Relaxed surfaces of Mo3W3Te8 (R3)

Miller indices refer to the conventional cell with roughly a = 10.3 Å, c = 11.8 Å. A slab's termination, or an adsorbate's site, needn't be the most stable one. Unless it was free, the lattice is the bulk crystal's, which may come from another functional.

A (10-11) slab (3 Mo, 8 Te and 3 W atoms), relaxed in RPBE with the first 6 atoms held:
14
Lattice="7.3023 0 0 -0.2909 7.2965 0 0 0 20.3218" pbc="T T F"
Te 0.24 4.943 9.333
Mo 3.514 1.406 9.562
W 4.867 3.809 9.813
Mo 1.265 2.582 10.508
W 2.627 4.976 10.759
Te 5.902 1.449 10.99
Te 4.869 2.526 7.379
Te 1.16 1.281 8.08
Mo 2.529 3.624 8.379
Te 3.83 6.08 8.427
Te 2.313 0.31 11.914
W 3.609 2.76 11.922
Te 4.986 5.1 12.277
Te 1.303 3.861 12.973

A (10-11) slab (3 Mo, 8 Te and 3 W atoms), relaxed in RPBE with the first 7 atoms held:
14
Lattice="7.3023 0 0 -0.2909 7.2965 0 0 0 20.3218" pbc="T T F"
Te 4.869 2.526 6.129
Te 1.16 1.281 6.83
Mo 2.529 3.624 7.129
Te 3.83 6.08 7.177
Te 0.24 4.943 8.083
Mo 3.514 1.406 8.312
W 4.867 3.809 8.563
Mo 1.245 2.594 9.247
W 2.607 4.989 9.506
Te 5.881 1.481 9.864
Te 2.293 0.323 10.656
W 3.573 2.78 10.68
Te 4.964 5.12 11.02
Te 1.27 3.887 11.714

A (10-11) slab (3 Mo, 8 Te and 3 W atoms), relaxed in RPBE with the first 7 atoms held:
14
Lattice="7.3023 0 0 -0.2909 7.2965 0 0 0 20.3218" pbc="T T F"
Te 1.303 3.861 6.098
Te 4.986 5.1 6.795
Te 2.313 0.31 7.158
W 3.609 2.76 7.15
Te 5.902 1.449 8.082
W 2.627 4.976 8.313
Mo 1.265 2.582 8.564
W 4.895 3.792 9.253
Mo 3.52 1.395 9.515
Te 0.263 4.926 9.826
Te 3.854 6.071 10.634
Mo 2.556 3.613 10.698
Te 1.17 1.279 10.995
Te 4.896 2.509 11.687

A (10-11) slab with CO added as an adsorbate (1 C, 3 Mo, 1 O, 8 Te and 3 W atoms), relaxed in RPBE with the first 7 atoms held:
16
Lattice="7.3023 0 0 -0.2909 7.2965 0 0 0 20.3218" pbc="T T F"
Te 4.869 2.526 6.129
Te 1.16 1.281 6.83
Mo 2.529 3.624 7.129
Te 3.83 6.08 7.177
Te 0.24 4.943 8.083
Mo 3.514 1.406 8.312
W 4.867 3.809 8.563
Mo 1.236 2.601 9.248
W 2.608 4.992 9.504
Te 5.879 1.477 9.815
Te 2.271 0.315 10.613
W 3.595 2.756 10.774
Te 4.964 5.152 10.985
Te 1.242 3.895 11.693
C 4.138 2.378 12.72
O 4.449 2.168 13.817

A (10-11) slab with CO added as an adsorbate (1 C, 3 Mo, 1 O, 8 Te and 3 W atoms), relaxed in RPBE with the first 7 atoms held:
16
Lattice="7.3023 0 0 -0.2909 7.2965 0 0 0 20.3218" pbc="T T F"
Te 1.303 3.861 6.098
Te 4.986 5.1 6.795
Te 2.313 0.31 7.158
W 3.609 2.76 7.15
Te 5.902 1.449 8.082
W 2.627 4.976 8.313
Mo 1.265 2.582 8.564
W 4.903 3.787 9.253
Mo 3.523 1.386 9.512
Te 0.265 4.919 9.798
Te 3.867 6.076 10.602
Mo 2.539 3.631 10.786
Te 1.174 1.259 10.974
Te 4.912 2.504 11.676
C 2.012 4.006 12.742
O 1.718 4.217 13.841
